Ni2SSe (I-4m2)

Ni2SSe was derived from Pt2SSe (P-4m2; itself a constructed crystal) by replacing Pt by Ni, then rearranging the S and Se atoms into a pattern of space group I-4m2.

VASP relaxed the cell in r2SCAN, with PBE PAW potentials (S, Ni, Se), a 450 eV cutoff, Gaussian smearing of 0.1 eV. That geometry also served for rMGGAC (VASP). A copy was also relaxed with PBEsol (VASP) and the machine-learned potential PET-OMat-S.

Computing times, on virtual CPUs of a shared Intel Xeon server
Method | k-points | One run
r2SCAN (VASP) | 5×5×5 | not given
r2SCAN (GPAW) | 5×5×5 | 32 min on 8 CPUs
PBEsol (VASP) | 5×5×5 | not given
SCAN (VASP) | 5×5×5 | not given
rMGGAC (VASP) | 5×5×5 | not given
N12-SX (VASP) | 6×6×6 | not given
HSE06 (VASP) | 6×6×6 | not given
PET-OMat-S | n/a | under 1 s on 1 CPU
PBEsol+DMFT (w2dynamics) | 6×6×6 | not given
One run is the wall time to compute the 16-atom cell from scratch, at fixed geometry with those k-points, plus any analysis of its bands, orbitals and charges, which differs between methods. N12-SX (VASP) takes its exact exchange from every second k-point along each axis. HSE06 (VASP) takes its exact exchange from every second k-point along each axis. DMFT's k-points and times are for primitive cells, which can have fewer atoms, and one run covers its bands and all the iterations of its loop.

The properties listed below are for a state with no moment on Ni. The formation energy's elemental references include the S8 molecule. rMGGAC is the meta-GGA MGGAC with a revised correlation, which also depends on the kinetic energy density. The density of states is a broadened average over interpolated bands, and can be 20% or more from the value at the Fermi level itself. The k-mesh alone can make changes of about 3% in the density of states, so its trend here is hardly resolved. A review of the runs doubts the density of states from rMGGAC (VASP), as the run may have ended in a false, metastable or unconverged electronic or spin state.

Tetragonal, I-4m2 (No. 119), with a = 6.775 Å, c = 11.884 Å
S 2a (0, 0, 0), 4f (1/2, 0, 0.0004), 2d (1/2, 0, 1/4)
Se 2b (0, 0, 1/2), 4e (0, 0, 0.2502), 2c (0, 1/2, 1/4)
Ni 8i (0.256, 0, 0.1221), 8i (0, 0.256, 0.3786)

Method | Formation energy (eV/atom) | Volume per atom (Å³) | Bulk modulus (GPa) | Density of states within 0.4 eV of E_F (states/eV per atom)
r2SCAN | −0.324 | 17.05 | n/a | 0.63
PBEsol | −0.252 | 16.74 | n/a | 0.71
PET-OMat-S | −0.244 | 17.33 | 92 | n/a
rMGGAC | n/a | n/a | n/a | 0.57

It has no band gap in r2SCAN, and the states at the Fermi level are mainly Ni d. Dynamical mean-field theory (PBEsol+DMFT in w2dynamics; U = 8.5 eV and J = 0.93 eV on Ni d; a static U of 3 eV on S p and 3 eV on Se p) describes the paramagnet at 600 K. Such results depend on U and J, and some true Mott insulators stay metals. The paramagnet is a Fermi liquid. It has a mass enhancement of 1.7 and no large unscreened d moment.

At 0 K, PET-OMat-S finds no imaginary vibration in a supercell of 64 atoms. In r2SCAN another ordering, of space group P42/mcm, lies 18 meV/atom lower.